Relaxed structures from a DFT study of an adlayer of Me-amd on Ni/Si-terminated NiSi(111)

They can include metastable forms and reference structures, such as a clean host or a free molecule. Learned potentials proposed many of the starting structures, and made any amorphous part.

A slab (C24H54N12Ni42Si48), relaxed in rev-vdW-DF2 with the first 51 atoms held:
180
Lattice="12.2077 0 0 -3.6401 9.4845 0 0 0 27.5" pbc="T T F"
Si 10.925 0.632 6
Si 5.643 3.794 6
Si 0.36 6.955 6
Ni 10.224 2.833 6.214
Ni 4.942 5.995 6.214
Ni -0.341 9.156 6.214
Si 5.426 0.475 6.349
Si 0.144 3.637 6.349
Si 7.069 6.798 6.349
Si 1.746 1.488 6.425
Si 8.671 4.65 6.425
Si 3.389 7.811 6.425
Ni 3.874 2.291 6.56
Ni -1.409 5.453 6.56
Ni 5.516 8.614 6.56
Si 8.455 1.331 6.774
Si 3.172 4.492 6.774
Si -2.11 7.654 6.774
Ni 6.365 2.25 7.511
Ni 1.083 5.412 7.511
Ni 8.008 8.573 7.511
Ni -0.119 1.743 7.78
Ni 6.806 4.905 7.78
Ni 1.523 8.066 7.78
Si 9.998 2.662 8.517
Si 4.716 5.824 8.517
Si -0.567 8.985 8.517
Ni 2.372 1.702 8.731
Ni 9.297 4.863 8.731
Ni 4.015 8.025 8.731
Si 6.102 0.357 8.942
Si 4.499 2.505 8.866
Si 0.82 3.518 8.942
Si -0.783 5.667 8.866
Si 7.745 6.68 8.942
Si 6.142 8.828 8.866
Ni 8.229 1.16 9.077
Ni 2.947 4.321 9.077
Ni -2.336 7.483 9.077
Si 0.603 0.2 9.291
Si 7.528 3.361 9.291
Si 2.246 6.522 9.291
Ni 10.721 1.119 10.028
Ni 5.438 4.28 10.028
Ni 0.156 7.441 10.028
Ni 4.236 0.612 10.296
Ni -1.046 3.773 10.296
Ni 5.879 6.934 10.296
Si 2.147 1.531 11.033
Si 9.072 4.692 11.033
Si 3.789 7.854 11.033
Ni 6.704 0.569 11.252
Ni 1.422 3.731 11.252
Ni 8.347 6.892 11.252
Si 8.873 1.384 11.438
Si 5.143 2.395 11.402
Si 3.59 4.545 11.438
Si -0.139 5.557 11.402
Si -1.693 7.707 11.438
Si 6.786 8.718 11.402
Ni 7.312 3.144 11.479
Ni 2.029 6.305 11.479
Ni -3.253 9.467 11.479
Si -0.356 2.207 11.891
Si 6.57 5.368 11.891
Si 1.287 8.53 11.891
Ni 9.799 3.143 12.749
Ni 4.517 6.304 12.749
Ni -0.766 9.466 12.75
Ni 3.317 2.625 12.866
Ni -1.965 5.786 12.866
Ni 4.96 8.947 12.865
Ni 5.859 2.538 13.539
Ni 0.576 5.701 13.539
Ni 7.501 8.862 13.539
Si 6.557 0.281 13.557
Si 0.874 0.456 13.637
Si 1.275 3.443 13.558
Si 7.799 3.618 13.637
Si 8.2 6.605 13.558
Si 2.517 6.78 13.637
Si 9.605 1.116 14.032
Si 4.323 4.278 14.032
Si -0.961 7.44 14.032
Ni -0.539 2.08 14.295
Ni 6.387 5.242 14.295
Ni 1.103 8.403 14.295
Si 4.327 1.228 14.481
Si -0.955 4.39 14.481
Si 5.97 7.551 14.481
H 2.255 0.2 15.495
H 9.179 3.362 15.495
H 3.897 6.523 15.496
H 7.158 0.625 15.599
H 1.877 3.783 15.6
H 8.801 6.946 15.601
N 9.154 1.193 15.791
H 1.702 1.837 15.761
N 3.873 4.355 15.792
H 8.629 5 15.76
N -1.411 7.516 15.792
H 3.346 8.161 15.761
C 2.348 1.055 16.17
N 3.731 1.468 16.214
H 7.356 2.245 16.226
C 9.274 4.218 16.169
N -1.551 4.63 16.214
H 2.073 5.405 16.223
C 3.991 7.379 16.17
N 5.374 7.791 16.215
H -3.209 8.568 16.224
C 7.792 1.235 16.25
N 11.305 1.869 16.298
C 2.511 4.395 16.25
N 6.023 5.03 16.298
C -2.773 7.558 16.251
N 0.74 8.191 16.298
C 10.104 1.52 16.698
C 4.823 4.681 16.698
C -0.46 7.842 16.698
H 0.826 2.805 17.02
H 7.752 5.966 17.02
H 2.468 9.128 17.02
H 1.971 0.729 17.134
H 8.895 3.893 17.134
H 3.613 7.054 17.134
H 7.684 0.838 17.259
H 2.402 4 17.26
H 9.327 7.163 17.261
C 4.267 1.759 17.446
C 0 2.207 17.389
C -1.015 4.919 17.446
C 6.926 5.369 17.389
C 5.91 8.082 17.446
C 1.642 8.53 17.389
N 5.522 2.047 17.576
N 0.241 5.208 17.576
N 7.165 8.371 17.576
H 0.379 1.295 17.877
H 7.304 4.458 17.878
H 2.021 7.619 17.878
C 9.69 1.565 18.15
H -0.477 2.811 18.164
C 4.409 4.727 18.15
H 6.448 5.974 18.163
C -0.874 7.887 18.15
H 1.165 9.136 18.163
H 9.114 2.477 18.349
H 3.834 5.639 18.35
H 9.029 0.745 18.404
H 3.748 3.907 18.404
H -1.536 7.067 18.404
H -1.447 8.799 18.351
H 2.347 2.127 18.483
H 9.274 5.29 18.484
H 3.991 8.45 18.485
C 3.347 1.719 18.669
C 10.273 4.879 18.669
C 4.99 8.041 18.67
H 10.534 1.53 18.837
H 7.145 2.473 18.806
H 5.254 4.691 18.837
H 1.864 5.634 18.805
H -0.029 7.849 18.837
H 8.789 8.796 18.805
C 6.114 2.099 18.887
C 0.834 5.259 18.886
C 7.758 8.423 18.886
H 3.222 0.699 19.054
H 10.146 3.86 19.053
H 4.866 7.022 19.055
H 6.178 1.092 19.356
H 0.898 4.252 19.355
H 7.821 7.416 19.356
H 3.792 2.289 19.491
H -1.488 5.447 19.492
H 5.436 8.611 19.492
H 5.606 2.748 19.629
H 0.325 5.907 19.629
H 7.25 9.072 19.628

A slab (C24H54N12Ni42Si48), relaxed in rev-vdW-DF2 with the first 51 atoms held:
180
Lattice="12.2077 0 0 -3.6401 9.4845 0 0 0 27.5" pbc="T T F"
Si 10.925 0.632 6
Si 5.643 3.794 6
Si 0.36 6.955 6
Ni 10.224 2.833 6.214
Ni 4.942 5.995 6.214
Ni -0.341 9.156 6.214
Si 5.426 0.475 6.349
Si 0.144 3.637 6.349
Si 7.069 6.798 6.349
Si 1.746 1.488 6.425
Si 8.671 4.65 6.425
Si 3.389 7.811 6.425
Ni 3.874 2.291 6.56
Ni -1.409 5.453 6.56
Ni 5.516 8.614 6.56
Si 8.455 1.331 6.774
Si 3.172 4.492 6.774
Si -2.11 7.654 6.774
Ni 6.365 2.25 7.511
Ni 1.083 5.412 7.511
Ni 8.008 8.573 7.511
Ni -0.119 1.743 7.78
Ni 6.806 4.905 7.78
Ni 1.523 8.066 7.78
Si 9.998 2.662 8.517
Si 4.716 5.824 8.517
Si -0.567 8.985 8.517
Ni 2.372 1.702 8.731
Ni 9.297 4.863 8.731
Ni 4.015 8.025 8.731
Si 6.102 0.357 8.942
Si 4.499 2.505 8.866
Si 0.82 3.518 8.942
Si -0.783 5.667 8.866
Si 7.745 6.68 8.942
Si 6.142 8.828 8.866
Ni 8.229 1.16 9.077
Ni 2.947 4.321 9.077
Ni -2.336 7.483 9.077
Si 0.603 0.2 9.291
Si 7.528 3.361 9.291
Si 2.246 6.522 9.291
Ni 10.721 1.119 10.028
Ni 5.438 4.28 10.028
Ni 0.156 7.441 10.028
Ni 4.236 0.612 10.296
Ni -1.046 3.773 10.296
Ni 5.879 6.934 10.296
Si 2.147 1.531 11.033
Si 9.072 4.692 11.033
Si 3.789 7.854 11.033
Ni 1.433 3.747 11.22
Ni 8.336 6.907 11.217
Ni 6.681 0.55 11.291
Si 8.9 1.316 11.377
Si 5.178 2.415 11.354
Si 3.59 4.574 11.408
Si -0.168 5.557 11.403
Si -1.736 7.705 11.403
Ni 1.997 6.299 11.469
Ni 0.394 0.027 11.585
Ni 7.347 3.192 11.596
Si 6.816 8.713 11.562
Si -0.35 2.218 11.75
Si 1.24 8.501 11.874
Si 6.612 5.393 11.958
Ni 9.799 3.16 12.527
Ni 4.487 6.32 12.697
Ni -0.878 9.436 12.739
Ni 3.29 2.65 12.773
Ni -2.02 5.792 12.823
Ni 4.948 8.979 12.932
Ni 5.863 2.353 13.495
Si 1.213 3.427 13.521
Si 6.438 0.045 13.614
Si 8.124 1.897 13.618
Ni 0.493 5.644 13.554
Si 2.478 6.622 13.645
Si 8.197 6.752 13.553
Ni 7.568 9.033 13.813
Ni -0.594 2.032 13.934
Si 4.417 4.234 13.958
Si -1.056 7.396 14.037
Si 1.115 0.614 14.119
Si 4.117 1.052 14.149
Si -1.108 4.214 14.326
Ni 6.384 5.318 14.273
Ni 1.034 8.239 14.289
Si 5.989 7.594 14.541
Si 9.882 1.068 15.013
H 8.887 3.215 15.236
H 3.927 6.388 15.457
H 1.932 3.43 15.619
H 8.438 4.847 15.559
H 8.908 6.506 15.607
N 3.879 4.23 15.715
H 7.598 0.397 15.787
N -1.456 7.429 15.803
H 3.265 7.959 15.802
N 3.796 1.383 15.906
H 1.983 5.167 15.926
N 1.531 0.889 15.95
H 5.56 2.47 16.037
C 9.048 4.024 15.958
N 10.459 4.325 16.032
C 2.501 4.217 16.137
C 3.958 7.201 16.186
H 8.803 8.143 16.228
H 5.69 0.744 16.31
N 6.016 4.914 16.261
C 9.404 7.233 16.257
N 5.314 7.699 16.259
H 11.737 0.412 16.407
H 7.356 2.037 16.414
N 0.691 8.073 16.365
C 5.078 1.615 16.525
C 7.814 1.061 16.636
C 2.663 1.223 16.578
C 4.823 4.504 16.643
C -0.534 7.754 16.727
C 0.342 1.03 16.787
N 9.242 1.182 16.828
H 0.02 2.082 16.835
H 8.661 3.67 16.907
H 7.701 5.845 17.073
H 3.589 6.788 17.127
H 2.405 4.02 17.198
H 2.532 8.659 17.171
C -1.184 4.549 17.271
H 9.371 6.833 17.267
N 0.099 4.661 17.398
C 6.88 5.217 17.395
H 7.327 0.622 17.51
C 5.845 7.923 17.516
C 1.566 8.314 17.508
H 5.053 1.77 17.607
N 7.111 8.082 17.682
H 0.518 0.677 17.799
H 7.274 4.301 17.863
C 2.613 1.49 18.069
C 4.52 4.311 18.114
H 1.724 7.395 18.1
C 9.547 1.484 18.161
H 6.356 5.767 18.182
C -0.984 7.751 18.17
H 1.185 9.091 18.191
H 1.935 2.329 18.275
H 3.672 3.655 18.282
H 9.246 5.322 18.296
H -1.93 8.29 18.267
H 3.592 1.709 18.493
C 10.081 4.636 18.459
H -1.176 6.731 18.506
H 3.865 8.155 18.489
H 2.214 0.634 18.617
N 10.747 1.478 18.628
H 7.625 2.484 18.601
H 5.384 3.883 18.639
H 1.728 5.188 18.59
H 4.283 5.266 18.606
H 9.657 3.658 18.67
C 0.693 4.829 18.703
C 4.907 7.93 18.718
H -0.263 8.189 18.859
C 7.684 8.069 18.996
H 8.575 8.713 19.03
C 8.366 1.835 19.087
H 0.741 3.873 19.265
H 4.936 6.967 19.254
H 8.022 7.042 19.257
H 7.823 0.947 19.443
H -1.595 4.95 19.363
H 0.197 5.556 19.375
H 5.264 8.676 19.435
H 7.038 8.4 19.829
C 11.018 1.726 20.021
H 8.736 2.358 19.977
H -0.12 1.535 20.215
H 10.824 2.771 20.335
H 10.449 1.074 20.715

A slab (C24H54N12Ni42Si48), relaxed in rev-vdW-DF2 with the first 51 atoms held:
180
Lattice="12.2077 0 0 -3.6401 9.4845 0 0 0 27.5" pbc="T T F"
Si 10.925 0.632 6
Si 5.643 3.794 6
Si 0.36 6.955 6
Ni 10.224 2.833 6.214
Ni 4.942 5.995 6.214
Ni -0.341 9.156 6.214
Si 5.426 0.475 6.349
Si 0.144 3.637 6.349
Si 7.069 6.798 6.349
Si 1.746 1.488 6.425
Si 8.671 4.65 6.425
Si 3.389 7.811 6.425
Ni 3.874 2.291 6.56
Ni -1.409 5.453 6.56
Ni 5.516 8.614 6.56
Si 8.455 1.331 6.774
Si 3.172 4.492 6.774
Si -2.11 7.654 6.774
Ni 6.365 2.25 7.511
Ni 1.083 5.412 7.511
Ni 8.008 8.573 7.511
Ni -0.119 1.743 7.78
Ni 6.806 4.905 7.78
Ni 1.523 8.066 7.78
Si 9.998 2.662 8.517
Si 4.716 5.824 8.517
Si -0.567 8.985 8.517
Ni 2.372 1.702 8.731
Ni 9.297 4.863 8.731
Ni 4.015 8.025 8.731
Si 6.102 0.357 8.942
Si 4.499 2.505 8.866
Si 0.82 3.518 8.942
Si -0.783 5.667 8.866
Si 7.745 6.68 8.942
Si 6.142 8.828 8.866
Ni 8.229 1.16 9.077
Ni 2.947 4.321 9.077
Ni -2.336 7.483 9.077
Si 0.603 0.2 9.291
Si 7.528 3.361 9.291
Si 2.246 6.522 9.291
Ni 10.721 1.119 10.028
Ni 5.438 4.28 10.028
Ni 0.156 7.441 10.028
Ni 4.236 0.612 10.296
Ni -1.046 3.773 10.296
Ni 5.879 6.934 10.296
Si 2.147 1.531 11.033
Si 9.072 4.692 11.033
Si 3.789 7.854 11.033
Ni 6.704 0.57 11.253
Ni 1.422 3.731 11.253
Ni 8.347 6.893 11.252
Si 8.873 1.383 11.439
Si 5.144 2.395 11.402
Si 3.591 4.544 11.439
Si -0.139 5.557 11.401
Si -1.692 7.706 11.439
Si 6.786 8.718 11.401
Ni 7.313 3.143 11.478
Ni 2.03 6.304 11.479
Ni -3.253 9.466 11.479
Si -0.354 2.207 11.891
Si 6.571 5.368 11.89
Si 1.288 8.529 11.891
Ni -0.764 9.464 12.75
Ni 9.801 3.141 12.75
Ni 4.519 6.303 12.75
Ni 3.32 2.622 12.866
Ni -1.964 5.784 12.866
Ni 4.962 8.945 12.866
Ni 5.861 2.537 13.539
Ni 0.578 5.698 13.538
Ni 7.503 8.859 13.538
Si 6.56 0.279 13.559
Si 0.876 0.454 13.638
Si 1.277 3.44 13.559
Si 7.802 3.618 13.636
Si 8.202 6.602 13.558
Si 2.519 6.776 13.638
Si 9.607 1.114 14.032
Si 4.325 4.276 14.033
Si -0.958 7.437 14.033
Ni -0.537 2.078 14.295
Ni 6.388 5.241 14.295
Ni 1.106 8.401 14.295
Si 4.33 1.226 14.483
Si -0.953 4.387 14.481
Si 5.971 7.55 14.482
H 2.261 0.197 15.495
H 9.184 3.358 15.495
H 3.902 6.52 15.497
H 7.161 0.618 15.601
H 1.879 3.785 15.6
H 8.804 6.945 15.6
N 9.156 1.19 15.792
H 1.708 1.833 15.763
N 3.876 4.351 15.793
H 8.632 4.996 15.76
N -1.407 7.513 15.793
H 3.349 8.156 15.764
C 2.353 1.051 16.171
N 3.736 1.465 16.217
H 7.356 2.241 16.223
C 9.277 4.214 16.169
N -1.547 4.627 16.214
H 2.079 5.404 16.229
C 3.995 7.375 16.172
N 5.378 7.788 16.216
H -3.206 8.564 16.227
C 7.794 1.232 16.25
N 11.307 1.865 16.298
C 2.514 4.393 16.253
N 6.027 5.027 16.298
C -2.769 7.554 16.252
N 0.744 8.188 16.299
C 10.107 1.516 16.699
C 4.827 4.677 16.699
C -0.457 7.838 16.699
H 0.828 2.802 17.018
H 7.756 5.961 17.021
H 2.472 9.124 17.022
H 1.975 0.724 17.135
H 8.899 3.888 17.133
H 3.618 7.048 17.137
H 7.685 0.837 17.261
H 2.405 3.994 17.261
H 9.329 7.157 17.261
C 4.271 1.754 17.45
C 0.003 2.203 17.387
C -1.011 4.917 17.446
C 6.93 5.364 17.388
C 5.914 8.078 17.448
C 1.646 8.526 17.389
N 5.527 2.043 17.581
N 0.244 5.205 17.575
N 7.17 8.368 17.577
H 0.383 1.291 17.873
H 7.308 4.451 17.875
H 2.026 7.614 17.877
C 9.693 1.562 18.15
H -0.473 2.806 18.164
C 4.415 4.721 18.151
H 6.453 5.967 18.165
C -0.869 7.882 18.152
H 1.168 9.129 18.165
H 9.117 2.473 18.349
H 9.032 0.741 18.405
H 3.749 3.904 18.404
H 3.846 5.636 18.355
H -1.536 7.066 18.404
H -1.436 8.798 18.356
H 2.348 2.113 18.487
H 9.277 5.282 18.485
H 3.994 8.44 18.488
C 3.351 1.714 18.674
C 10.277 4.875 18.67
C 4.996 8.037 18.673
H 10.537 1.527 18.837
H 7.148 2.466 18.813
H 5.26 4.677 18.837
H 1.868 5.634 18.803
H -0.023 7.837 18.837
H 8.794 8.789 18.807
C 6.117 2.092 18.893
C 0.839 5.255 18.885
C 7.761 8.419 18.889
H 3.236 0.695 19.064
H 10.155 3.855 19.055
H 4.877 7.018 19.06
H 6.18 1.084 19.361
H 0.907 4.247 19.352
H 7.82 7.413 19.361
H 3.793 2.291 19.492
H -1.485 5.446 19.491
H 5.44 8.611 19.493
H 5.609 2.74 19.635
H 0.329 5.899 19.63
H 7.255 9.072 19.628

A slab (C24H54N12Ni42Si48), relaxed in rev-vdW-DF2 with the first 51 atoms held:
180
Lattice="12.2077 0 0 -3.6401 9.4845 0 0 0 27.5" pbc="T T F"
Si 10.925 0.632 6
Si 5.643 3.794 6
Si 0.36 6.955 6
Ni 10.224 2.833 6.214
Ni 4.942 5.995 6.214
Ni -0.341 9.156 6.214
Si 5.426 0.475 6.349
Si 0.144 3.637 6.349
Si 7.069 6.798 6.349
Si 1.746 1.488 6.425
Si 8.671 4.65 6.425
Si 3.389 7.811 6.425
Ni 3.874 2.291 6.56
Ni -1.409 5.453 6.56
Ni 5.516 8.614 6.56
Si 8.455 1.331 6.774
Si 3.172 4.492 6.774
Si -2.11 7.654 6.774
Ni 6.365 2.25 7.511
Ni 1.083 5.412 7.511
Ni 8.008 8.573 7.511
Ni -0.119 1.743 7.78
Ni 6.806 4.905 7.78
Ni 1.523 8.066 7.78
Si 9.998 2.662 8.517
Si 4.716 5.824 8.517
Si -0.567 8.985 8.517
Ni 2.372 1.702 8.731
Ni 9.297 4.863 8.731
Ni 4.015 8.025 8.731
Si 6.102 0.357 8.942
Si 4.499 2.505 8.866
Si 0.82 3.518 8.942
Si -0.783 5.667 8.866
Si 7.745 6.68 8.942
Si 6.142 8.828 8.866
Ni 8.229 1.16 9.077
Ni 2.947 4.321 9.077
Ni -2.336 7.483 9.077
Si 0.603 0.2 9.291
Si 7.528 3.361 9.291
Si 2.246 6.522 9.291
Ni 10.721 1.119 10.028
Ni 5.438 4.28 10.028
Ni 0.156 7.441 10.028
Ni 4.236 0.612 10.296
Ni -1.046 3.773 10.296
Ni 5.879 6.934 10.296
Si 2.147 1.531 11.033
Si 9.072 4.692 11.033
Si 3.789 7.854 11.033
Ni 1.43 3.743 11.218
Ni 8.33 6.89 11.223
Ni 6.683 0.565 11.341
Si 8.887 1.352 11.34
Si 5.135 2.418 11.387
Si 3.584 4.558 11.432
Si -0.157 5.554 11.404
Si -1.719 7.706 11.421
Ni 2.008 6.308 11.48
Si 6.746 8.707 11.491
Ni -3.293 9.459 11.481
Ni 7.307 3.196 11.588
Si -0.333 2.204 11.773
Si 1.234 8.506 11.89
Si 6.57 5.382 11.954
Ni 9.815 3.164 12.559
Ni 4.455 6.33 12.738
Ni 3.297 2.619 12.838
Ni -2.018 5.803 12.822
Ni -0.785 9.452 12.752
Ni 4.915 9.04 12.978
Si 7.956 2.064 13.523
Si 1.235 3.44 13.514
Si 0.888 0.376 13.649
Ni 5.759 2.387 13.574
Ni 0.49 5.672 13.556
Si 8.163 6.651 13.559
Si 6.38 0.094 13.655
Si 2.446 6.692 13.661
Ni 7.466 8.9 13.657
Ni -0.546 2.022 13.991
Si 4.348 4.241 14.006
Si -1.078 7.424 14.057
Si -1.082 4.256 14.331
Ni 6.349 5.26 14.284
Ni 0.997 8.307 14.347
Si 4.088 1.156 14.5
Si 5.907 7.508 14.513
Si 9.775 0.998 14.594
H 8.926 3.269 15.168
H 1.861 3.604 15.545
H 3.784 6.412 15.499
H 1.795 0.206 15.618
H 8.438 4.873 15.582
H 8.756 6.741 15.652
H 7.396 0.412 15.788
N 3.835 4.257 15.75
N -1.502 7.457 15.822
H 3.231 8.049 15.791
C 9.066 4.042 15.931
H 1.332 1.858 16.032
N 10.465 4.39 16.008
N 3.417 1.373 16.215
C 2.467 4.241 16.196
H 1.994 5.235 16.165
C 3.881 7.261 16.181
N 5.261 7.675 16.235
H 8.841 8.396 16.245
C 2.007 1.036 16.302
N 9.287 1.11 16.312
N 5.982 4.912 16.281
C 9.343 7.418 16.285
N 0.651 8.105 16.339
H 7.37 2.05 16.414
C 7.862 1.072 16.532
C 4.772 4.573 16.672
C -0.55 7.755 16.735
H 8.687 3.63 16.863
H 7.709 5.835 17.011
H 2.356 9.101 17.014
H 3.504 6.927 17.142
N 11.344 1.692 17.197
H 2.363 3.827 17.199
C -1.191 4.663 17.244
H 1.718 0.679 17.289
H 9.271 7.043 17.304
C 10.099 1.421 17.383
C 4.064 1.625 17.406
N 5.318 1.944 17.423
N 0.072 4.909 17.351
C 6.889 5.229 17.375
C 1.563 8.478 17.41
H 7.618 0.672 17.516
C 5.792 7.907 17.488
N 7.046 8.166 17.633
H 7.283 4.316 17.841
H 1.993 7.593 17.899
H 0.809 2.598 17.958
C 4.311 4.609 18.112
H 3.559 5.394 18.248
H 6.418 5.816 18.167
C -0.958 7.725 18.189
H 1.08 9.068 18.193
C -0.046 2.03 18.329
H 9.226 5.339 18.304
H 3.81 3.686 18.386
C 10.073 4.657 18.434
H -1.45 6.787 18.433
H -1.697 8.509 18.39
H 6.955 2.549 18.538
H 1.539 5.867 18.466
H 9.653 3.666 18.591
C 0.708 5.16 18.615
H 3.925 8.371 18.569
C 3.261 1.529 18.7
C 5.983 2.073 18.695
H 2.417 2.225 18.719
C 4.859 7.809 18.695
C 9.445 1.431 18.754
H 8.657 2.185 18.837
H 5.119 4.76 18.825
H 2.844 0.535 18.87
H 0.339 1.14 18.861
H 4.584 6.777 18.923
H -0.121 7.843 18.876
C 7.641 8.192 18.94
H 8.674 8.554 18.858
H 8.96 0.481 18.969
H 1.166 4.244 19.036
H -0.532 2.669 19.087
H 6.181 1.088 19.173
H -1.612 4.926 19.358
H 0.081 5.581 19.422
H 7.695 7.178 19.395
H 10.177 1.618 19.545
H 5.466 2.688 19.454
H 3.892 1.751 19.564
H 5.363 8.183 19.592
H 7.147 8.843 19.688
